Relaxed structures: Amm2 BaTiO3(100) on Fm-3m CaS(100)

5 cells of BaTiO3(100) on 5 of CaS(100), with [013] along [01-3]; the film is strained by +0.3% and +0.0% in the plane and +0.2% along its normal. The learned potential PET-MAD placed the film on the substrate, for up to three pairs of terminations. DFT then relaxed up to 6 Å on each side of the interface, with the rest of the substrate held and the rest of the film rigid, and the same atoms of each slab alone.

The interface (25 Ba, 35 Ca, 75 O, 35 S and 25 Ti atoms), relaxed in r2SCAN+rVV10:
195
Lattice="4.0193 8.0386 0 -8.0386 4.0193 0 0 0 51.2" pbc="T T F"
S -2.006 2.008 6.826
S -6.026 6.027 6.826
S -2.006 6.027 6.826
S 2.013 6.027 6.826
S -2.006 10.046 6.826
Ca -4.016 4.017 6.907
Ca 0.003 4.017 6.907
Ca -4.016 8.036 6.907
Ca 0.003 8.036 6.907
Ca -4.016 12.055 6.907
S 0 -0.001 9.7
Ca -2.007 2.009 9.666
S -4.019 4.019 9.7
S 0 4.019 9.7
Ca -6.027 6.028 9.666
Ca -2.007 6.028 9.666
Ca 2.012 6.028 9.666
S -4.019 8.038 9.7
S 0 8.038 9.7
Ca -2.007 10.047 9.666
Ca 0 0 12.523
S -2.01 2.01 12.523
Ca -4.019 4.019 12.523
Ca 0 4.019 12.523
S -6.029 6.029 12.523
S -2.01 6.029 12.523
S 2.01 6.029 12.523
Ca -4.019 8.039 12.523
Ca 0 8.039 12.523
S -2.01 10.048 12.523
S 0 0 15.365
Ca -2.01 2.01 15.365
S -4.019 4.019 15.365
S 0 4.019 15.365
Ca -6.029 6.029 15.365
Ca -2.01 6.029 15.365
Ca 2.01 6.029 15.365
S -4.019 8.039 15.365
S 0 8.039 15.365
Ca -2.01 10.048 15.365
Ca 0 0 18.207
S -2.01 2.01 18.207
Ca -4.019 4.019 18.207
Ca 0 4.019 18.207
S -6.029 6.029 18.207
S -2.01 6.029 18.207
S 2.01 6.029 18.207
Ca -4.019 8.039 18.207
Ca 0 8.039 18.207
S -2.01 10.048 18.207
S -0.003 0.033 21.022
S -3.979 4.027 21.046
Ca -5.992 5.994 21.04
S -4.056 8.037 21.044
Ca -2 10.043 21.005
Ca -2.049 1.979 21.05
S -0.001 4.021 21.072
Ca -2.042 6.071 21.066
Ca 2.043 6.061 21.053
S 0.007 8 21.05
Ca -0.005 3.993 23.734
S -1.993 10.047 23.664
S -2.062 1.958 23.934
Ca -7.919 4 23.868
S -5.992 5.955 23.91
Ca -4.015 3.931 23.951
S -2.065 6.105 23.983
S 2.079 6.099 23.961
Ca -0.078 8.041 23.971
Ca -4.032 8.143 23.952
O -4.268 3.176 26.277
O -0.803 8.284 26.312
O -3.567 8.548 26.27
O -3.464 11.636 26.255
Ti -3.004 1.904 26.55
Ti -5.746 5.171 26.542
Ti 3 6.65 26.546
Ti -2.281 7.269 26.502
O -4.162 5.933 26.562
O 1.936 8.082 26.586
O 1.14 2.523 26.722
O -1.527 2.899 26.745
O 1.531 5.234 26.765
O -1.181 5.553 26.792
Ti 0.018 4.204 26.944
Ba -2.028 10.14 28.19
O -3.277 1.692 28.476
Ba -2.912 4.544 28.512
O -5.726 4.778 28.458
Ba 0.378 7.02 28.529
O -2.401 7.309 28.505
Ba -5.132 7.762 28.476
O -4.792 10.494 28.459
Ba -0.412 1.264 28.559
O -0.004 4.02 28.72
Ti -3.244 1.832 30.517
O -1.693 2.837 30.537
O -4.441 3.228 30.512
Ti -5.645 5.005 30.519
O 1.57 5.261 30.544
O -1.2 5.667 30.547
O -4.092 6.038 30.489
O -6.823 6.421 30.537
Ti 3.237 6.615 30.528
Ti -2.395 7.459 30.499
O 2.03 8.039 30.5
O -0.858 8.483 30.519
O -3.614 8.864 30.511
O -3.264 11.661 30.523
Ti 0.008 4.257 30.605
Ba -0.412 1.334 32.503
O -3.24 1.646 32.504
O -0.024 4.058 32.504
Ba -2.824 4.549 32.503
O -5.651 4.861 32.504
O 3.191 6.469 32.504
Ba 0.392 6.961 32.503
O -2.436 7.273 32.504
Ba -5.235 7.764 32.503
Ba -2.02 10.176 32.503
Ti -3.209 1.819 34.491
O 1.2 2.417 34.493
O -1.68 2.843 34.493
O -4.427 3.221 34.493
Ti 0.006 4.23 34.491
Ti -5.621 5.034 34.491
O 1.535 5.254 34.493
O -1.212 5.632 34.493
O -4.092 6.058 34.493
Ti 3.222 6.642 34.491
Ti -2.405 7.446 34.491
O 2.004 8.044 34.493
O -0.877 8.47 34.493
O -3.623 8.848 34.493
O -3.288 11.685 34.493
Ba -0.412 1.334 36.482
O -3.24 1.646 36.483
O -0.024 4.058 36.483
Ba -2.824 4.549 36.482
O -5.651 4.861 36.483
O 3.191 6.469 36.483
Ba 0.392 6.961 36.482
O -2.436 7.273 36.483
Ba -5.235 7.764 36.482
Ba -2.02 10.176 36.482
Ti -3.209 1.819 38.47
O 1.2 2.417 38.471
O -1.68 2.843 38.471
O -4.427 3.221 38.471
Ti 0.006 4.23 38.47
Ti -5.621 5.034 38.47
O 1.535 5.254 38.471
O -1.212 5.632 38.471
O -4.092 6.058 38.471
Ti 3.222 6.642 38.47
Ti -2.405 7.446 38.47
O 2.004 8.044 38.471
O -0.877 8.47 38.471
O -3.623 8.848 38.471
O -3.288 11.685 38.471
Ba -0.413 1.33 40.434
O -3.241 1.647 40.441
O -0.025 4.058 40.441
Ba -2.824 4.545 40.434
O -5.652 4.862 40.441
O 3.19 6.47 40.441
Ba 0.391 6.957 40.434
O -2.437 7.274 40.441
Ba -5.236 7.761 40.434
Ba -2.021 10.172 40.434
Ti -3.224 1.774 42.481
O 1.199 2.452 42.469
O -1.653 2.86 42.469
O -4.428 3.256 42.469
O -7.28 3.664 42.469
Ti -0.009 4.185 42.481
Ti -5.636 4.989 42.481
O 1.562 5.272 42.469
O -1.212 5.667 42.469
O -4.065 6.076 42.469
Ti 3.207 6.597 42.481
Ti -2.42 7.401 42.481
O 2.003 8.079 42.469
O -0.849 8.487 42.469
O -3.624 8.883 42.469
Ba -0.412 1.332 44.325
Ba -2.824 4.548 44.325
Ba 0.391 6.959 44.325
Ba -5.236 7.763 44.325
Ba -2.02 10.175 44.325
O -3.242 1.645 44.372
O -0.026 4.057 44.372
O -5.653 4.861 44.372
O 3.189 6.469 44.372
O -2.438 7.272 44.372

The strained slab of Amm2 BaTiO3(100) alone (25 Ba, 75 O and 25 Ti atoms), relaxed in r2SCAN+rVV10:
125
Lattice="4.0193 8.0386 0 -8.0386 4.0193 0 0 0 32" pbc="T T F"
O -1.681 2.779 7.095
O -4.413 3.169 7.095
O 1.536 5.191 7.095
O -1.196 5.581 7.094
O -4.092 5.995 7.095
O -6.824 6.385 7.094
O 2.019 7.992 7.094
O -0.875 8.406 7.095
O -3.607 8.796 7.094
O -3.287 11.622 7.095
Ti -3.213 1.817 7.208
Ti 0.004 4.228 7.208
Ti -5.624 5.032 7.208
Ti 3.219 6.64 7.208
Ti -2.407 7.444 7.208
Ba -0.412 1.324 8.995
Ba -2.822 4.539 8.994
Ba 0.393 6.951 8.995
Ba -5.234 7.755 8.995
Ba -2.019 10.166 8.995
O -3.236 1.647 9.079
O -0.02 4.059 9.079
O -5.648 4.863 9.08
O 3.195 6.47 9.079
O -2.432 7.274 9.079
Ti -3.211 1.823 11.083
O 1.213 2.428 11.068
O -1.663 2.839 11.068
O -4.414 3.232 11.068
Ti 0.005 4.235 11.083
Ti -5.623 5.039 11.083
O 1.553 5.251 11.068
O -1.198 5.644 11.068
O -4.074 6.055 11.068
Ti 3.22 6.646 11.083
Ti -2.407 7.45 11.083
O 2.018 8.055 11.068
O -0.859 8.466 11.068
O -3.609 8.859 11.068
O -3.271 11.682 11.068
Ba -0.408 1.339 13.045
O -3.236 1.651 13.046
O -0.02 4.062 13.046
Ba -2.82 4.554 13.045
O -5.647 4.866 13.046
O 3.195 6.474 13.046
Ba 0.395 6.966 13.045
O -2.432 7.278 13.046
Ba -5.231 7.769 13.045
Ba -2.016 10.181 13.045
Ti -3.205 1.824 15.033
O 1.204 2.422 15.034
O -1.677 2.848 15.034
O -4.423 3.226 15.034
O -7.304 3.652 15.034
Ti 0.01 4.235 15.033
Ti -5.617 5.039 15.033
O 1.539 5.259 15.034
O -1.208 5.637 15.034
O -4.088 6.063 15.034
Ti 3.225 6.647 15.033
Ti -2.402 7.451 15.033
O 2.008 8.049 15.034
O -0.873 8.475 15.034
O -3.619 8.853 15.034
Ba -0.408 1.339 17.024
O -3.236 1.651 17.024
O -0.02 4.062 17.024
Ba -2.82 4.554 17.024
O -5.647 4.866 17.024
O 3.195 6.474 17.024
Ba 0.395 6.966 17.024
O -2.432 7.278 17.024
Ba -5.231 7.769 17.024
Ba -2.016 10.181 17.024
Ti -3.205 1.824 19.012
O 1.204 2.422 19.013
O -1.677 2.848 19.013
O -4.423 3.226 19.013
O -7.304 3.652 19.013
Ti 0.01 4.235 19.012
Ti -5.617 5.039 19.012
O 1.539 5.259 19.013
O -1.208 5.637 19.013
O -4.088 6.063 19.013
Ti 3.225 6.647 19.012
Ti -2.402 7.451 19.012
O 2.008 8.049 19.013
O -0.873 8.475 19.013
O -3.619 8.853 19.013
Ba -0.409 1.335 20.976
O -3.237 1.652 20.983
O -0.022 4.063 20.983
Ba -2.821 4.55 20.976
O -5.649 4.867 20.983
O 3.194 6.475 20.983
Ba 0.395 6.962 20.976
O -2.433 7.279 20.983
Ba -5.232 7.766 20.976
Ba -2.017 10.177 20.976
Ti -3.22 1.779 23.023
O 1.203 2.457 23.011
O -1.649 2.865 23.01
O -4.424 3.26 23.011
O -7.277 3.669 23.01
Ti -0.005 4.19 23.023
Ti -5.632 4.994 23.023
O 1.566 5.277 23.01
O -1.209 5.672 23.011
O -4.061 6.081 23.01
Ti 3.211 6.602 23.023
Ti -2.416 7.406 23.023
O 2.007 8.084 23.011
O -0.846 8.492 23.01
O -3.62 8.887 23.011
Ba -0.409 1.337 24.867
O -3.238 1.65 24.914
O -0.023 4.062 24.914
Ba -2.82 4.553 24.867
O -5.649 4.866 24.914
O 3.193 6.474 24.914
Ba 0.395 6.964 24.867
O -2.434 7.277 24.914
Ba -5.232 7.768 24.867
Ba -2.017 10.18 24.867

The interface (25 Ba, 35 Ca, 75 O, 35 S and 25 Ti atoms), relaxed in r2SCAN+rVV10:
195
Lattice="4.0193 8.0386 0 -8.0386 4.0193 0 0 0 51.2" pbc="T T F"
S -2.006 2.008 6.535
S -6.026 6.027 6.535
S -2.006 6.027 6.535
S 2.013 6.027 6.535
S -2.006 10.046 6.535
Ca -4.016 4.017 6.616
Ca 0.003 4.017 6.616
Ca -4.016 8.036 6.616
Ca 0.003 8.036 6.616
Ca -4.016 12.055 6.616
S 0 -0.001 9.41
Ca -2.007 2.009 9.375
S -4.019 4.019 9.41
S 0 4.019 9.41
Ca -6.027 6.028 9.375
Ca -2.007 6.028 9.375
Ca 2.012 6.028 9.375
S -4.019 8.038 9.41
S 0 8.038 9.41
Ca -2.007 10.047 9.375
Ca 0 0 12.233
S -2.01 2.01 12.233
Ca -4.019 4.019 12.233
Ca 0 4.019 12.233
S -6.029 6.029 12.233
S -2.01 6.029 12.233
S 2.01 6.029 12.233
Ca -4.019 8.039 12.233
Ca 0 8.039 12.233
S -2.01 10.048 12.233
S 0 0 15.075
Ca -2.01 2.01 15.075
S -4.019 4.019 15.075
S 0 4.019 15.075
Ca -6.029 6.029 15.075
Ca -2.01 6.029 15.075
Ca 2.01 6.029 15.075
S -4.019 8.039 15.075
S 0 8.039 15.075
Ca -2.01 10.048 15.075
Ca 0 0 17.917
S -2.01 2.01 17.917
Ca -4.019 4.019 17.917
Ca 0 4.019 17.917
S -6.029 6.029 17.917
S -2.01 6.029 17.917
S 2.01 6.029 17.917
Ca -4.019 8.039 17.917
Ca 0 8.039 17.917
S -2.01 10.048 17.917
S 0.01 4.014 20.73
Ca 2.006 6.027 20.72
S -0.008 8.025 20.728
S 4.003 8.043 20.728
S -4.018 8.051 20.731
Ca -2.049 2.047 20.78
S -4.023 4.018 20.755
Ca -5.997 5.992 20.781
Ca -2.051 5.992 20.782
Ca -1.976 10.083 20.779
Ca -0.017 8.011 23.444
Ca 3.986 8.05 23.444
Ca 0.02 4.004 23.451
Ca -4.01 8.064 23.453
S -1.999 2.011 23.648
S -6.054 6.026 23.648
S 2.003 6.028 23.584
S -2.015 10.029 23.648
S -2.018 6.045 23.651
Ca -4.034 4.018 24.116
O -4.057 3.994 26.351
O 1.532 3.223 26.938
Ba -1.31 3.616 26.91
Ba -6.799 4.484 26.906
Ba 1.972 6.043 26.913
O -0.798 6.397 26.94
Ba -3.626 6.769 26.928
O 2.39 8.753 26.933
Ba -0.48 9.326 26.893
O -3.309 9.563 26.932
O -2.876 2.396 28.746
O -1.631 10.827 28.742
Ti -1.619 0.846 28.769
O -0.07 1.976 28.825
Ti 1.552 3.311 28.786
O -2.515 5.143 28.755
O -5.232 5.531 28.751
Ti -0.804 6.521 28.784
O 3.599 7.196 28.84
O -2.038 7.99 28.825
Ti -3.278 9.688 28.771
Ti -4.055 4.046 28.94
O 0.371 4.782 28.861
O 0.744 7.608 28.85
O -4.881 8.401 28.851
Ba -1.206 3.637 30.843
O -4.067 3.976 30.786
Ba -6.908 4.447 30.839
Ba -3.65 6.893 30.841
O 2.357 8.811 30.85
Ba -0.443 9.233 30.842
O -3.241 9.608 30.849
O 1.57 3.142 30.855
Ba 1.977 6.058 30.852
O -0.87 6.373 30.855
Ti -1.624 0.922 32.817
O -0.095 1.946 32.819
O -2.842 2.324 32.819
Ti 1.591 3.334 32.817
Ti -4.036 4.138 32.817
O 0.373 4.736 32.819
O -2.507 5.162 32.819
O -5.254 5.54 32.819
Ti -0.82 6.549 32.817
O 0.708 7.573 32.819
O -2.038 7.951 32.819
O -4.919 8.377 32.819
Ti -3.232 9.765 32.817
O -1.703 10.789 32.819
O -4.45 11.167 32.819
O 1.561 3.161 34.809
Ba -1.239 3.653 34.808
O -4.066 3.965 34.809
Ba -6.866 4.456 34.808
Ba 1.977 6.064 34.808
O -0.851 6.376 34.809
Ba -3.65 6.868 34.808
O 2.365 8.788 34.809
Ba -0.435 9.28 34.808
O -3.262 9.592 34.809
Ti -1.624 0.922 36.796
O -0.095 1.946 36.797
O -2.842 2.324 36.797
Ti 1.591 3.334 36.796
Ti -4.036 4.138 36.796
O 0.373 4.736 36.797
O -2.507 5.162 36.797
O -5.254 5.54 36.797
Ti -0.82 6.549 36.796
O 0.708 7.573 36.797
O -2.038 7.951 36.797
O -4.919 8.377 36.797
Ti -3.232 9.765 36.796
O -1.703 10.789 36.797
O -4.45 11.167 36.797
O 1.561 3.161 38.787
Ba -1.239 3.653 38.787
O -4.066 3.965 38.787
Ba -6.866 4.456 38.787
Ba 1.977 6.064 38.787
O -0.851 6.376 38.787
Ba -3.65 6.868 38.787
O 2.365 8.788 38.787
Ba -0.435 9.28 38.787
O -3.262 9.592 38.787
Ti -1.63 0.921 40.747
Ti 1.585 3.332 40.747
Ti -4.042 4.136 40.747
Ti -0.827 6.548 40.747
Ti -3.238 9.763 40.747
O -0.081 1.934 40.764
O -2.833 2.326 40.763
O 0.383 4.737 40.763
O -2.493 5.149 40.764
O -5.244 5.541 40.763
O 0.722 7.561 40.764
O -2.029 7.953 40.763
O -4.905 8.364 40.764
O -1.689 10.776 40.764
O -4.44 11.168 40.763
O 1.561 3.159 42.749
O -4.066 3.963 42.749
O -0.85 6.374 42.749
O 2.365 8.786 42.749
O -3.262 9.59 42.749
Ba -1.24 3.642 42.832
Ba -6.867 4.446 42.832
Ba 1.976 6.054 42.832
Ba -3.651 6.857 42.832
Ba -0.436 9.269 42.832
Ti -1.631 0.916 44.626
Ti 1.585 3.328 44.626
Ti -4.042 4.132 44.626
Ti -0.827 6.543 44.626
Ti -3.238 9.759 44.626
O -0.098 1.879 44.747
O -2.828 2.268 44.747
O 0.387 4.68 44.747
O -2.51 5.095 44.747
O -5.24 5.484 44.747
O 0.706 7.506 44.747
O -2.024 7.895 44.747
O -4.921 8.31 44.747
O -1.706 10.722 44.747
O -4.436 11.111 44.747

The strained slab of Amm2 BaTiO3(100) alone (25 Ba, 75 O and 25 Ti atoms), relaxed in r2SCAN+rVV10:
125
Lattice="4.0193 8.0386 0 -8.0386 4.0193 0 0 0 32" pbc="T T F"
O 1.551 3.163 7.081
Ba -1.25 3.645 7.132
O -4.076 3.966 7.081
Ba -6.877 4.448 7.132
Ba 1.965 6.056 7.132
O -0.861 6.378 7.081
Ba -3.662 6.86 7.132
O 2.354 8.79 7.081
Ba -0.447 9.271 7.132
O -3.273 9.593 7.081
Ti -1.647 0.873 8.974
O -0.076 1.963 8.99
O -2.852 2.359 8.99
Ti 1.568 3.285 8.974
Ti -4.059 4.088 8.973
O 0.364 4.771 8.99
O -2.487 5.179 8.99
O -5.263 5.575 8.99
Ti -0.844 6.5 8.974
O 3.579 7.183 8.99
O 0.728 7.59 8.991
O -2.048 7.986 8.99
O -4.899 8.394 8.99
Ti -3.255 9.715 8.974
O -1.683 10.806 8.99
O 1.551 3.163 11.008
Ba -1.251 3.643 11.024
O -4.076 3.967 11.009
Ba -6.878 4.447 11.023
Ba 1.965 6.055 11.024
O -0.861 6.378 11.008
Ba -3.662 6.858 11.024
O 2.355 8.79 11.009
Ba -0.447 9.271 11.023
O -3.272 9.594 11.008
Ti -1.634 0.92 12.985
O -0.105 1.944 12.986
O -2.852 2.322 12.987
Ti 1.581 3.331 12.985
Ti -4.046 4.135 12.985
O 0.363 4.733 12.987
O -2.517 5.159 12.986
O -5.263 5.537 12.987
Ti -0.83 6.547 12.985
O 0.698 7.571 12.986
O -2.048 7.949 12.987
O -4.928 8.374 12.986
Ti -3.242 9.762 12.985
O -1.713 10.786 12.986
O -4.46 11.164 12.987
O 1.551 3.158 14.976
Ba -1.249 3.65 14.976
O -4.076 3.962 14.976
Ba -6.875 4.454 14.976
Ba 1.967 6.061 14.976
O -0.861 6.374 14.976
Ba -3.66 6.865 14.976
O 2.355 8.785 14.976
Ba -0.445 9.277 14.976
O -3.272 9.589 14.976
Ti -1.634 0.92 16.964
O -0.105 1.944 16.965
O -2.852 2.322 16.965
Ti 1.581 3.331 16.964
Ti -4.046 4.135 16.964
O 0.363 4.733 16.965
O -2.517 5.159 16.965
O -5.263 5.537 16.965
Ti -0.83 6.547 16.964
O 0.698 7.571 16.965
O -2.048 7.949 16.965
O -4.928 8.374 16.965
Ti -3.242 9.762 16.964
O -1.713 10.786 16.965
O -4.46 11.164 16.965
O 1.551 3.158 18.955
Ba -1.249 3.65 18.955
O -4.076 3.962 18.955
Ba -6.875 4.454 18.955
Ba 1.967 6.061 18.955
O -0.861 6.374 18.955
Ba -3.66 6.865 18.955
O 2.355 8.785 18.955
Ba -0.445 9.277 18.955
O -3.272 9.589 18.955
Ti -1.64 0.918 20.915
O -0.091 1.931 20.932
O -2.843 2.323 20.931
Ti 1.575 3.33 20.915
Ti -4.052 4.134 20.915
O 0.373 4.735 20.931
O -2.503 5.146 20.932
O -5.254 5.539 20.931
Ti -0.837 6.545 20.915
O 0.713 7.558 20.932
O -2.039 7.95 20.931
O -4.914 8.362 20.932
Ti -3.248 9.761 20.915
O -1.699 10.773 20.932
O -4.45 11.166 20.931
O 1.551 3.156 22.917
O -4.076 3.96 22.917
O -0.86 6.372 22.917
O 2.355 8.783 22.917
O -3.272 9.587 22.917
Ba -1.25 3.639 23
Ba -6.877 4.443 23
Ba 1.966 6.051 23
Ba -3.661 6.855 23
Ba -0.446 9.266 23
Ti -1.641 0.913 24.794
Ti 1.575 3.325 24.794
Ti -4.052 4.129 24.794
Ti -0.837 6.541 24.794
Ti -3.248 9.756 24.794
O -0.108 1.877 24.915
O -2.838 2.266 24.915
O 0.377 4.677 24.915
O -2.519 5.092 24.915
O -5.25 5.481 24.915
O 0.696 7.504 24.915
O -2.034 7.893 24.915
O -4.931 8.307 24.915
O -1.715 10.719 24.915
O -4.446 11.108 24.915
